Relaxed point defects in KTe2La4P3 (R-3m)

Each is one defect in a periodic cell, named by the atoms that it adds and removes. Nearby atoms may have rearranged, and its site needn't be the most stable one. Unless it was free, the lattice is the bulk crystal's, which may come from another functional.

One P vacancy (K7La28P20Te14, charge +3), relaxed in r2SCAN:
69
Lattice="-8.8182 -7.6368 0 2.2045 -11.4552 0 0 -2.5456 18.9209" pbc="T T T"
Te -2.308 -14.062 2.327
Te -6.613 -13.883 2.336
Te -4.296 -10.229 2.333
Te -2.203 -6.366 2.413
Te 0.069 -10.22 2.47
Te -6.676 -6.401 2.462
Te -0.001 -2.466 2.465
La -6.609 -16.286 4.176
La -0.23 -12.863 4.171
La -6.385 -9.041 4.17
La -2.137 -8.902 4.336
La -4.435 -5.146 4.328
La -0.034 -5.037 4.326
La -4.403 -12.724 4.363
P -4.432 -15.301 6.015
P -2.164 -11.468 6.02
P -6.62 -11.425 6.008
P 0.023 -7.661 6.028
P -4.443 -7.641 6.019
P -2.19 -3.791 6.023
La -6.591 -14.041 7.773
La -2.177 -13.96 7.776
La -4.45 -10.176 7.77
La -2.202 -6.363 7.768
La -4.232 -17.722 7.878
La -0.162 -10.076 7.872
La 0.002 -2.735 7.872
P -6.611 -16.594 9.374
P -4.409 -12.729 9.437
P 0.04 -12.712 9.377
P -6.647 -8.895 9.376
P -2.213 -8.902 9.447
P -0.003 -5.106 9.445
P -4.388 -5.089 9.451
La -6.608 -19.089 11.169
La -4.408 -15.251 11.212
La -6.593 -11.461 11.216
La -2.218 -11.467 11.216
La -4.411 -7.629 11.229
La 0.008 -7.638 11.231
La -2.196 -3.811 11.232
P -4.405 -17.816 12.862
P -6.609 -14.008 12.857
P -2.2 -14.007 12.858
P -4.406 -10.179 12.86
P -0.001 -10.183 12.862
P -2.201 -6.37 12.856
P 0.006 -2.553 12.861
La -6.614 -16.553 14.623
La -2.206 -16.549 14.633
La -4.403 -12.723 14.636
La 0.002 -12.724 14.616
La -6.616 -8.895 14.619
La -2.198 -8.912 14.635
La 0.019 -5.088 14.627
Te -6.628 -19.102 16.516
Te -4.407 -15.275 16.521
Te 0.018 -15.286 16.507
Te -2.203 -11.461 16.527
Te -6.602 -11.436 16.517
Te -4.404 -7.638 16.523
Te 0.008 -7.64 16.524
K -4.456 -17.861 18.855
K -2.141 -14.026 18.858
K -6.615 -13.941 18.861
K -4.406 -10.157 18.905
K -0.017 -10.197 18.908
K -2.179 -6.376 18.905
K 0.002 -2.547 18.885

One Te vacancy (K7La28P21Te13, charge +2), loosely relaxed in r2SCAN:
69
Lattice="-8.8182 -7.6368 0 2.2045 -11.4552 0 0 -2.5456 18.9209" pbc="T T T"
K -2.228 -11.466 0.007
K -6.608 -11.429 0.006
K -4.387 -7.655 0.011
K -4.33 -15.235 0.114
K -0.077 -7.585 0.114
K -0.012 -0.087 0.11
Te -6.613 -13.999 2.384
Te -2.177 -13.987 2.41
Te -4.41 -10.183 2.394
Te -0.003 -10.181 2.383
Te -6.616 -6.365 2.378
Te -2.229 -6.343 2.412
Te -0.001 -2.572 2.412
La -6.612 -16.556 4.308
La -4.406 -12.725 4.307
La 0.012 -12.723 4.323
La -6.608 -8.911 4.306
La -2.208 -8.913 4.304
La -4.422 -5.09 4.324
La -0.003 -5.106 4.328
P -6.608 -19.092 6.046
P -4.414 -15.264 6.044
P -6.611 -11.453 6.038
P -2.206 -11.451 6.042
P -4.406 -7.637 6.051
P 0 -7.646 6.052
P -2.207 -3.817 6.051
La -4.414 -17.823 7.725
La -6.618 -14.008 7.722
La -2.198 -14 7.726
La -4.414 -10.186 7.73
La 0.005 -10.198 7.732
La -2.204 -6.365 7.716
La 0.003 -2.552 7.731
P -6.617 -16.539 9.476
P -2.208 -16.547 9.481
P -4.408 -12.729 9.48
P 0.003 -12.737 9.483
P -6.612 -8.906 9.477
P -2.201 -8.909 9.471
P 0.002 -5.095 9.486
La -4.406 -15.275 11.119
La -6.61 -11.466 11.114
La -2.211 -11.454 11.111
La -4.385 -7.632 11.129
La -0.022 -7.636 11.132
La -2.207 -3.853 11.127
La -6.614 -19.095 11.153
P -4.42 -17.826 12.927
P -6.603 -13.994 12.905
P -2.215 -13.987 12.9
P -4.41 -10.197 12.908
P 0.013 -10.199 12.93
P -2.204 -6.368 12.914
P 0.004 -2.526 12.926
La -6.613 -16.419 14.441
La -0.114 -12.807 14.447
La -6.5 -8.983 14.446
La -2.21 -16.57 14.609
La -4.406 -12.736 14.644
La -2.177 -8.911 14.611
La -0.026 -5.07 14.612
Te -4.477 -15.358 16.526
Te 0.026 -15.194 16.527
Te -2.096 -11.479 16.529
Te -6.643 -11.359 16.524
Te -4.493 -7.66 16.525
Te 0.062 -7.703 16.524
K -2.203 -6.366 18.905

One K vacancy (K6La28P21Te14, charge -1), relaxed in r2SCAN:
69
Lattice="-8.8182 -7.6368 0 2.2045 -11.4552 0 0 -2.5456 18.9209" pbc="T T T"
K -4.462 -15.354 -0.001
K -2.102 -11.457 0.002
K -6.661 -11.369 -0.001
K 0.043 -7.723 0
K -2.151 -3.735 -0.001
Te -6.617 -13.99 2.393
Te -2.212 -14.005 2.393
Te -4.398 -10.185 2.392
Te 0.029 -10.191 2.432
Te -6.64 -6.375 2.431
Te -2.207 -6.363 2.372
Te -0.001 -2.511 2.427
La -6.611 -16.551 4.324
La -4.408 -12.723 4.317
La 0.005 -12.725 4.311
La -6.616 -8.907 4.311
La -2.19 -8.909 4.312
La -4.411 -5.106 4.309
La -0.007 -5.078 4.307
P -4.402 -15.26 6.042
P -6.611 -11.457 6.04
P -2.208 -11.46 6.044
P -4.405 -7.642 6.048
P -2.209 -3.817 6.045
P -6.615 -19.097 6.059
P 0.005 -7.623 6.053
La -4.412 -17.816 7.741
La -6.604 -13.993 7.749
La -2.206 -6.363 7.745
La -2.204 -14.008 7.751
La -4.405 -10.186 7.752
La 0.003 -10.182 7.751
La 0 -2.548 7.752
P -6.614 -16.546 9.455
P -4.406 -12.726 9.465
P 0 -12.728 9.462
P -6.613 -8.904 9.456
P -2.203 -8.91 9.455
P -4.414 -5.097 9.461
P 0.004 -5.096 9.464
La -6.614 -19.092 11.172
La -4.41 -15.27 11.173
La -6.611 -11.454 11.166
La -2.209 -11.452 11.169
La -4.408 -7.638 11.177
La 0.002 -7.642 11.175
La -2.205 -3.822 11.167
P -4.404 -17.817 12.87
P -6.615 -14.008 12.871
P -2.209 -14 12.871
P -4.405 -10.184 12.881
P -0.005 -10.181 12.88
P -2.207 -6.374 12.876
P -0.002 -2.55 12.862
La -6.608 -16.559 14.61
La -2.202 -16.534 14.612
La -4.418 -12.73 14.611
La 0.002 -12.732 14.607
La -6.621 -8.909 14.607
La -2.208 -8.913 14.601
La -0.003 -5.093 14.607
Te -6.617 -19.126 16.494
Te -4.407 -15.276 16.546
Te 0.024 -15.261 16.49
Te -2.213 -11.453 16.527
Te -6.641 -11.447 16.486
Te -0.002 -7.657 16.528
Te -4.399 -7.633 16.53
K -4.513 -10.182 18.918

One La vacancy (K7La27P21Te14, charge -3), loosely relaxed in r2SCAN:
69
Lattice="-8.8182 -7.6368 0 2.2045 -11.4552 0 0 -2.5456 18.9209" pbc="T T T"
Te -6.624 -14 2.384
Te -2.2 -14.004 2.384
Te -4.414 -10.176 2.389
Te -0.001 -10.197 2.395
Te -6.617 -6.357 2.391
Te -2.204 -6.361 2.381
Te 0.003 -2.532 2.391
La -6.616 -16.537 4.345
La -4.408 -12.727 4.332
La -2.198 -8.904 4.345
La -4.408 -5.095 4.349
La -0.002 -5.081 4.35
La -0.001 -12.737 4.353
La -6.606 -8.904 4.352
P -6.614 -19.091 6.044
P -4.422 -15.29 5.986
P -2.191 -11.462 5.986
P -6.618 -11.444 5.982
P -4.398 -7.626 6.006
P -0.016 -7.64 6.011
P -2.198 -3.838 6.007
La -6.613 -13.975 7.766
La -2.226 -14.012 7.763
La -4.388 -10.188 7.766
La -2.202 -6.363 7.763
La -4.451 -17.844 7.852
La 0.049 -10.204 7.853
La -0.004 -2.487 7.859
P -6.603 -16.391 9.352
P -0.145 -12.812 9.352
P -6.477 -8.997 9.354
P -4.411 -12.729 9.462
P -2.166 -8.903 9.451
P -4.416 -5.126 9.454
P -0.026 -5.07 9.455
La -4.437 -15.313 11.17
La -2.147 -11.457 11.174
La -6.632 -11.411 11.17
La 0.016 -7.692 11.183
La -4.46 -7.629 11.185
La -2.171 -3.782 11.193
P -6.595 -14.029 12.884
P -2.193 -13.967 12.882
P -4.448 -10.196 12.879
P -2.201 -6.37 12.88
P -4.249 -17.735 12.968
P -0.154 -10.095 12.975
P -0.005 -2.721 12.97
La -6.613 -16.613 14.483
La 0.049 -12.708 14.492
La -6.665 -8.884 14.492
La -2.197 -16.535 14.619
La -4.408 -12.734 14.59
La -2.219 -8.905 14.619
La -0.01 -5.106 14.619
Te -6.613 -19.096 16.502
Te -4.455 -15.272 16.526
Te -2.188 -11.5 16.525
Te -6.585 -11.427 16.52
Te 0.024 -15.228 16.562
Te 0.032 -7.684 16.556
Te -4.461 -7.642 16.556
K -4.432 -17.805 18.914
K -6.617 -13.985 18.909
K -2.221 -14.017 18.91
K -8.79 -10.168 18.91
K -4.393 -10.185 18.91
K -0.006 -10.214 18.916
K -2.201 -6.37 18.896

One La vacancy (K7La27P21Te14, charge -2, atomic moments summing to 0.5 μB), loosely relaxed in r2SCAN:
69
Lattice="-8.8182 -7.6368 0 2.2045 -11.4552 0 0 -2.5456 18.9209" pbc="T T T"
K -4.434 -15.263 0.004
K -0.008 -7.668 0.012
K -8.793 -7.623 0.006
K -4.396 -7.641 0
Te -6.621 -14 2.389
Te -2.198 -14.004 2.387
Te -4.412 -10.177 2.393
Te 0.001 -10.197 2.397
Te -6.615 -6.356 2.397
Te -2.202 -6.363 2.382
Te 0.01 -2.537 2.394
La -6.614 -16.543 4.343
La -4.404 -12.729 4.324
La 0.005 -12.735 4.347
La -6.606 -8.9 4.346
La -2.192 -8.904 4.343
La -4.401 -5.1 4.347
La -0.005 -5.083 4.347
P -4.417 -15.288 5.998
P -2.19 -11.466 5.997
P -6.613 -11.447 5.988
P -4.396 -7.631 6.012
P -0.006 -7.641 6.024
P -2.197 -3.831 6.012
P -6.611 -19.096 6.058
La -2.202 -6.359 7.748
La -4.442 -17.85 7.837
La -6.609 -13.968 7.757
La -2.221 -14.016 7.756
La -4.39 -10.185 7.763
La 0.043 -10.207 7.838
La 0.007 -2.501 7.853
P -6.603 -16.391 9.365
P -0.137 -12.815 9.367
P -6.478 -8.99 9.365
P -4.404 -12.73 9.464
P -2.163 -8.898 9.454
P -4.419 -5.129 9.46
P -0.023 -5.078 9.462
La -6.617 -11.415 11.14
La -4.429 -15.298 11.155
La -2.158 -11.449 11.164
La 0.003 -7.683 11.183
La -4.448 -7.641 11.166
La -2.186 -3.798 11.172
P -6.598 -14.019 12.881
P -2.194 -13.971 12.882
P -4.457 -10.195 12.885
P -2.205 -6.358 12.892
P -4.26 -17.736 12.972
P -0.156 -10.095 12.971
P -0.008 -2.721 12.976
La -6.63 -16.595 14.471
La 0.026 -12.688 14.48
La -6.652 -8.89 14.512
La -2.196 -16.532 14.617
La -4.41 -12.736 14.585
La -2.23 -8.907 14.603
La 0 -5.123 14.613
Te -6.632 -19.092 16.497
Te -4.453 -15.284 16.516
Te 0.025 -15.224 16.542
Te -2.189 -11.491 16.525
Te -6.6 -11.433 16.524
Te 0.024 -7.676 16.551
Te -4.458 -7.635 16.558
K -6.61 -13.993 18.919
K -2.22 -14.016 18.919
K -2.199 -6.365 18.913

One interstitial P atom (K7La28P22Te14, charge +1), loosely relaxed in r2SCAN:
71
Lattice="-8.8182 -7.6368 0 2.2045 -11.4552 0 0 -2.5456 18.9209" pbc="T T T"
Te -6.605 -13.954 2.323
Te 0.025 -2.497 2.343
Te -2.225 -13.957 2.361
Te -4.405 -10.076 2.449
Te -0.003 -10.131 2.357
Te -6.559 -6.326 2.407
Te -2.223 -6.312 2.427
La -6.586 -16.49 4.262
La -4.442 -12.676 4.286
La 0.003 -12.71 4.259
La -6.677 -8.872 4.299
La -2.121 -8.876 4.292
La -4.397 -4.971 4.339
La 0.041 -5.048 4.277
P -2.022 -3.693 5.939
P -6.688 -19.082 5.972
P -4.56 -15.13 5.951
P -6.582 -11.375 6.035
P -2.22 -11.415 6.026
P 0.064 -7.648 5.993
P -4.42 -7.552 6.21
P -4.45 -5.566 7.21
La -2.184 -14.003 7.632
La -6.556 -13.98 7.722
La -0.036 -10.221 7.749
La -0.004 -2.557 7.736
La -4.772 -17.897 7.8
La -4.407 -10.22 7.805
La -1.863 -6.412 7.781
P -4.407 -5.235 9.368
P -6.707 -16.523 9.513
P -0.028 -12.757 9.455
P -4.375 -12.748 9.462
P -6.642 -8.923 9.492
P -2.183 -8.926 9.46
P 0.073 -5.07 9.505
La -6.654 -19.12 11.206
La -4.469 -15.274 11.184
La -6.586 -11.466 11.185
La -2.197 -11.486 11.174
La -4.407 -7.726 11.189
La -0.011 -7.655 11.225
La -2.141 -3.826 11.183
P -2.205 -14.054 12.822
P -4.403 -17.828 12.855
P -6.61 -14.023 12.884
P -4.403 -10.2 12.9
P -0.008 -10.204 12.913
P -2.232 -6.366 12.875
P -0.007 -2.572 12.886
La -6.609 -16.566 14.619
La -2.213 -16.561 14.586
La -4.404 -12.756 14.614
La -0.006 -12.745 14.622
La -6.61 -8.911 14.614
La -2.205 -8.928 14.615
La -0.012 -5.108 14.624
Te -6.619 -19.112 16.52
Te -4.403 -15.289 16.523
Te -0.009 -15.288 16.528
Te -6.609 -11.462 16.508
Te -2.209 -11.466 16.523
Te -4.408 -7.644 16.521
Te 0.002 -7.643 16.526
K -6.592 -21.609 18.909
K -4.408 -17.821 18.902
K -6.584 -13.969 18.902
K -2.22 -13.974 18.912
K -4.4 -10.158 18.918
K -0.013 -10.152 18.913
K -2.208 -6.357 18.915

One interstitial P atom (K7La28P22Te14, charge +3), loosely relaxed in r2SCAN:
71
Lattice="-8.8182 -7.6368 0 2.2045 -11.4552 0 0 -2.5456 18.9209" pbc="T T T"
K -6.576 -11.462 0.003
Te -2.208 -13.916 2.316
Te -2.092 -6.36 2.329
Te 0.037 -2.522 2.348
Te -6.488 -14.019 2.445
Te 0.034 -10.14 2.373
Te -6.553 -6.358 2.396
Te -4.375 -10.082 2.467
La -4.242 -4.996 4.107
La 0.028 -12.729 4.246
La -6.585 -16.602 4.289
La -4.346 -12.61 4.292
La -6.684 -8.896 4.299
La -2.077 -8.862 4.27
La 0.109 -5.062 4.278
P -2.028 -3.726 5.939
P -6.684 -19.133 5.987
P -6.526 -11.462 6.037
P -2.2 -11.375 6.016
P 0.078 -7.618 6.013
P -4.252 -15.521 6.18
P -4.544 -7.336 6.177
P -4.805 -5.299 7.032
La -2.061 -13.856 7.711
La -2.011 -6.338 7.728
La -6.599 -14.007 7.823
La -4.427 -10.202 7.818
La -0.064 -10.15 7.77
La -0.005 -2.605 7.756
La -4.879 -18.097 7.962
P -2.333 -16.62 9.216
P -4.382 -12.722 9.427
P 0.025 -12.712 9.447
P -2.224 -8.885 9.424
P -6.723 -16.522 9.529
P -6.648 -9.026 9.524
P 0.033 -5.113 9.452
La -4.488 -15.249 11.198
La -6.612 -11.494 11.24
La -2.208 -11.469 11.21
La -4.436 -7.707 11.201
La -0.055 -7.632 11.235
La -2.155 -3.785 11.203
La -6.676 -19.119 11.287
P -4.409 -17.817 12.834
P -2.213 -14.045 12.813
P -2.263 -6.341 12.829
P -6.621 -14.03 12.887
P -4.409 -10.188 12.868
P -0.029 -10.19 12.897
P -0.032 -2.579 12.88
La -6.623 -16.557 14.643
La -2.228 -16.551 14.6
La -4.411 -12.738 14.632
La -0.025 -12.731 14.642
La -6.605 -8.917 14.632
La -2.22 -8.909 14.636
La -0.024 -5.098 14.644
Te -6.608 -19.117 16.509
Te -4.411 -15.279 16.523
Te -0.025 -15.276 16.52
Te -6.615 -11.474 16.516
Te -2.212 -11.449 16.524
Te -4.414 -7.635 16.518
Te -0.001 -7.637 16.526
K -4.396 -17.835 18.883
K -2.215 -13.949 18.884
K -8.791 -10.178 18.889
K -4.394 -10.17 18.89
K 0.075 -10.171 18.879
K -2.195 -6.347 18.877

One interstitial P atom (K7La28P22Te14, charge -1), loosely relaxed in r2SCAN:
71
Lattice="-8.8182 -7.6368 0 2.2045 -11.4552 0 0 -2.5456 18.9209" pbc="T T T"
Te -6.65 -13.973 2.31
Te -2.27 -13.964 2.305
Te -0.061 -10.15 2.335
Te -2.237 -6.363 2.308
Te -4.516 -10.089 2.415
Te -6.673 -6.411 2.389
Te -0.014 -2.511 2.405
La -4.449 -5.063 4.203
La -0.041 -5.101 4.245
La -6.651 -16.511 4.254
La -4.463 -12.665 4.265
La -0.068 -12.708 4.264
La -2.242 -8.887 4.289
La -6.71 -8.866 4.52
P 2.005 -11.376 5.844
P -4.44 -15.154 5.914
P -2.351 -3.871 5.924
P -6.693 -11.548 5.975
P -2.26 -11.406 6.014
P -4.353 -7.557 6.002
P -0.01 -7.626 6.01
La -4.202 -17.437 7.73
La -6.636 -13.982 7.723
La -2.248 -13.924 7.712
La 0.025 -10.209 7.72
La -4.493 -10.128 7.722
P -7.651 -8.313 7.718
La -2.21 -6.413 7.721
La -0.267 -2.895 7.716
P -0.083 -12.767 9.446
P -4.429 -12.715 9.434
P -2.196 -8.937 9.424
P -6.582 -16.464 9.466
P -0.014 -5.187 9.525
P -4.311 -5.013 9.513
P -6.45 -8.966 9.63
La -6.575 -19.109 10.982
La -2.209 -11.455 11.15
La -4.412 -15.245 11.18
La -6.61 -11.495 11.174
La 0.006 -7.676 11.16
La -4.36 -7.62 11.167
La -2.209 -3.823 11.211
P 0.014 -2.533 12.847
P -4.395 -17.809 12.863
P -6.603 -14.007 12.906
P -2.207 -13.985 12.899
P -4.391 -10.192 12.895
P 0.019 -10.205 12.858
P -2.18 -6.364 12.909
La -6.609 -8.903 14.546
La -6.604 -16.569 14.558
La -2.213 -16.545 14.588
La -4.407 -12.722 14.603
La 0.015 -12.726 14.562
La -2.196 -8.928 14.577
La -0.005 -5.087 14.592
Te -6.603 -19.105 16.499
Te -4.419 -15.284 16.517
Te -0.009 -15.267 16.513
Te -2.191 -11.457 16.514
Te -6.62 -11.434 16.508
Te -4.398 -7.642 16.498
Te 0.01 -7.64 16.5
K -4.427 -17.848 18.89
K -6.635 -13.961 18.902
K -2.266 -13.958 18.906
K 2.167 -14.001 18.908
K -4.438 -10.169 18.89
K -0.008 -10.177 18.871
K -2.2 -6.344 18.898

One interstitial P atom (K7La28P22Te14, charge +2, atomic moments summing to 0.5 μB), loosely relaxed in r2SCAN:
71
Lattice="-8.8182 -7.6368 0 2.2045 -11.4552 0 0 -2.5456 18.9209" pbc="T T T"
Te 0.015 -2.505 2.348
Te -6.588 -13.96 2.353
Te -2.226 -13.95 2.355
Te -0.009 -10.141 2.36
Te -6.561 -6.34 2.397
Te -2.206 -6.325 2.411
Te -4.404 -10.081 2.457
La -6.594 -16.525 4.25
La -4.427 -12.668 4.294
La -0.004 -12.713 4.259
La -6.693 -8.886 4.286
La -2.118 -8.881 4.28
La 0.039 -5.054 4.279
La -4.381 -4.975 4.286
P -6.681 -19.094 5.979
P -4.537 -15.189 5.98
P -6.57 -11.392 6.03
P -2.216 -11.41 6.029
P 0.062 -7.644 5.993
P -2.032 -3.702 5.951
P -4.435 -7.501 6.222
P -4.463 -5.505 7.159
La -2.171 -13.97 7.645
La -6.56 -13.972 7.75
La -0.001 -2.569 7.741
La -4.808 -17.937 7.832
La -4.415 -10.224 7.812
La -0.049 -10.214 7.755
La -1.847 -6.42 7.793
P -4.424 -5.242 9.315
P -2.185 -8.916 9.45
P -6.696 -16.52 9.505
P -4.374 -12.743 9.462
P -0.016 -12.75 9.45
P -6.636 -8.934 9.49
P 0.065 -5.073 9.502
La -6.654 -19.114 11.224
La -4.481 -15.262 11.205
La -6.584 -11.469 11.202
La -2.194 -11.48 11.187
La -4.41 -7.728 11.203
La -0.011 -7.657 11.243
La -2.142 -3.809 11.204
P -4.397 -17.828 12.848
P -2.21 -14.049 12.815
P -6.607 -14.018 12.884
P -4.403 -10.199 12.893
P -0.003 -10.199 12.909
P -2.229 -6.361 12.857
P -0.01 -2.568 12.873
La -6.606 -16.559 14.628
La -2.21 -16.553 14.588
La -4.404 -12.75 14.627
La -0.01 -12.745 14.629
La -6.611 -8.915 14.625
La -2.207 -8.922 14.623
La -0.013 -5.097 14.634
Te -6.619 -19.11 16.514
Te -4.402 -15.287 16.522
Te -0.01 -15.284 16.523
Te -6.608 -11.462 16.508
Te -2.205 -11.46 16.52
Te -4.41 -7.64 16.517
Te 0.003 -7.641 16.523
K -6.597 -21.617 18.897
K -4.409 -17.823 18.894
K -6.586 -13.971 18.899
K -2.222 -13.973 18.899
K -4.399 -10.163 18.906
K 0.001 -10.156 18.906
K -2.21 -6.357 18.904

One interstitial K atom (K8La28P21Te14, charge +1), loosely relaxed in r2SCAN:
71
Lattice="-8.8182 -7.6368 0 2.2045 -11.4552 0 0 -2.5456 18.9209" pbc="T T T"
K -6.607 -19.037 -0.002
K -6.608 -11.457 0.03
K -2.156 -11.488 -0.002
K -0.058 -7.666 0
K -4.408 -5.086 0.615
Te -2.205 -13.935 2.448
Te -0.001 -10.183 2.411
Te -6.67 -6.386 2.447
Te -2.152 -6.389 2.446
Te -6.669 -13.977 2.459
Te -4.402 -10.239 2.457
Te 0.048 -2.506 2.46
La -6.644 -16.537 4.37
La -4.427 -12.738 4.389
La 0.021 -12.707 4.37
La -6.588 -8.913 4.389
La -2.197 -8.932 4.365
La -4.407 -5.091 4.439
La -0.001 -5.069 4.389
P -6.606 -19.089 6.065
P -4.413 -15.283 6.06
P -6.614 -11.452 6.069
P -2.208 -11.455 6.06
P -4.396 -7.637 6.065
P -0.006 -7.634 6.063
P -2.207 -3.814 6.059
La -4.411 -17.823 7.78
La -6.624 -13.998 7.779
La -2.195 -13.993 7.767
La -4.407 -10.187 7.785
La -0.001 -10.184 7.765
La -2.199 -6.366 7.782
La 0.003 -2.539 7.778
P -6.616 -16.548 9.466
P -2.206 -16.544 9.466
P -4.405 -12.737 9.464
P 0.002 -12.728 9.472
P -6.616 -8.907 9.467
P -2.203 -8.911 9.467
P -0.002 -5.091 9.47
La -6.607 -19.096 11.171
La -4.411 -15.275 11.172
La -6.611 -11.454 11.161
La -2.208 -11.449 11.166
La -4.412 -7.638 11.168
La 0.001 -7.64 11.17
La -2.212 -3.822 11.167
P -4.405 -17.822 12.881
P -6.616 -13.999 12.874
P -2.213 -13.992 12.866
P -4.415 -10.182 12.882
P 0.013 -10.183 12.865
P -2.208 -6.371 12.881
P -0.005 -2.563 12.865
La -0.003 -12.73 14.548
La -6.596 -16.549 14.567
La -2.205 -16.519 14.557
La -4.414 -12.719 14.567
La -6.646 -8.926 14.56
La -2.175 -8.931 14.556
La -0.014 -5.113 14.569
Te -4.406 -7.646 16.386
Te -6.643 -19.111 16.488
Te -4.394 -15.234 16.507
Te -0.001 -15.248 16.485
Te -6.655 -11.475 16.503
Te -2.18 -11.476 16.486
Te 0.036 -7.676 16.506
K -4.832 -17.582 18.834
K -4.406 -10.664 18.831
K -1.783 -6.122 18.833

One interstitial La atom (K7La29P21Te14, charge +3), relaxed in r2SCAN:
71
Lattice="-8.8182 -7.6368 0 2.2045 -11.4552 0 0 -2.5456 18.9209" pbc="T T T"
K -6.608 -11.461 0.017
La -4.407 -5.083 0.761
Te -2.201 -13.988 2.331
Te -6.621 -6.359 2.323
Te -2.194 -6.356 2.329
Te 0 -10.185 2.397
Te -6.708 -13.982 2.458
Te -4.39 -10.262 2.458
Te 0.065 -2.484 2.463
La -6.667 -16.519 4.375
La -4.455 -12.742 4.392
La 0.054 -12.693 4.376
La -2.198 -8.963 4.37
La -6.576 -8.93 4.399
La 0.008 -5.039 4.404
La -4.409 -5.088 4.569
P -6.6 -19.087 6.021
P -4.415 -15.292 6.027
P -6.612 -11.452 6.039
P -2.207 -11.47 6.015
P -4.391 -7.631 6.031
P -0.011 -7.629 6.021
P -2.218 -3.81 6.033
La -4.421 -17.828 7.798
La -6.63 -13.998 7.789
La -2.202 -13.979 7.799
La -4.398 -10.187 7.788
La -0.001 -10.178 7.779
La -2.189 -6.373 7.802
La 0.009 -2.528 7.79
P -6.614 -16.55 9.447
P -4.413 -12.729 9.444
P -6.611 -8.915 9.445
P -2.205 -8.918 9.447
P -4.409 -5.093 9.445
P -0.002 -5.087 9.448
P 0.005 -12.726 9.451
La -6.611 -19.093 11.172
La -4.407 -15.273 11.164
La -6.613 -11.456 11.172
La -2.209 -11.452 11.169
La -4.412 -7.631 11.176
La 0.005 -7.636 11.168
La -2.211 -3.822 11.164
P -6.613 -14.006 12.848
P -4.393 -17.836 12.885
P -2.215 -14.017 12.854
P -4.406 -10.163 12.886
P -0.006 -10.171 12.855
P -2.223 -6.379 12.885
P 0.011 -2.553 12.854
La -0.005 -12.732 14.522
La -0.014 -5.118 14.548
La -6.588 -16.549 14.552
La -2.213 -16.517 14.56
La -4.418 -12.71 14.551
La -6.644 -8.939 14.562
La -2.173 -8.923 14.564
Te -6.645 -19.125 16.442
Te -0.008 -15.245 16.444
Te -2.167 -11.473 16.447
Te -4.393 -15.212 16.481
Te -6.678 -11.489 16.475
Te 0.054 -7.688 16.478
Te -4.409 -7.643 16.626
K -5.016 -17.487 18.743
K -4.414 -10.864 18.743
K -1.598 -6.025 18.747
K -2.136 -14.015 18.858
K 2.182 -13.947 18.854
K -0.045 -10.234 18.856

P in place of one Te atom (K7La28P22Te13, charge -1), loosely relaxed in r2SCAN:
70
Lattice="-8.8182 -7.6368 0 2.2045 -11.4552 0 0 -2.5456 18.9209" pbc="T T T"
K -2.209 -11.469 0.009
K -6.617 -11.446 0.009
K -4.398 -7.638 0.013
K -2.201 -3.819 0.013
Te -6.614 -13.999 2.386
Te -2.23 -14.017 2.379
Te -4.404 -10.181 2.4
Te 0.003 -10.179 2.383
Te -6.62 -6.354 2.382
Te -2.178 -6.377 2.38
Te 0.004 -2.512 2.38
La -6.613 -16.542 4.321
La -4.403 -12.727 4.321
La -0.006 -12.731 4.309
La -6.609 -8.901 4.319
La -2.197 -8.904 4.332
La -4.397 -5.099 4.315
La -0.001 -5.078 4.318
P -6.615 -19.094 6.033
P -4.408 -15.28 6.022
P -6.612 -11.455 6.025
P -2.198 -11.46 6.032
P -4.413 -7.641 6.027
P 0.01 -7.638 6.026
P -2.207 -3.814 6.024
La -4.406 -17.812 7.768
La -6.61 -13.99 7.771
La -2.208 -14.005 7.771
La -4.403 -10.183 7.765
La -0.001 -10.179 7.765
La -2.2 -6.36 7.766
La 0.002 -2.549 7.763
P -4.409 -12.729 9.446
P -2.205 -8.905 9.45
P -4.4 -5.103 9.446
P -0.004 -5.102 9.448
P -6.617 -16.55 9.461
P 0.002 -12.734 9.457
P -6.614 -8.91 9.46
La -6.612 -19.095 11.199
La -4.403 -15.274 11.198
La -6.616 -11.453 11.203
La -2.201 -11.45 11.206
La -4.419 -7.643 11.203
La 0.009 -7.642 11.2
La -2.204 -3.807 11.204
P -4.384 -17.811 12.866
P -6.614 -14.006 12.889
P -2.205 -14.008 12.887
P -4.411 -10.193 12.884
P -0.018 -10.172 12.87
P -2.207 -6.365 12.908
P -0.004 -2.581 12.855
La -2.211 -16.532 14.616
La -4.408 -12.733 14.608
La -2.22 -8.917 14.61
La 0.019 -5.101 14.613
La -6.611 -16.683 14.707
La 0.122 -12.66 14.712
La -6.735 -8.845 14.71
P -6.612 -19.097 16.182
Te -4.403 -15.265 16.55
Te 0.007 -15.288 16.547
Te -6.605 -11.472 16.546
Te -2.219 -11.456 16.545
Te -4.403 -7.636 16.548
Te -0.009 -7.645 16.545
K -6.605 -21.503 18.788
K -4.541 -17.887 18.781
K 0.111 -10.257 18.793
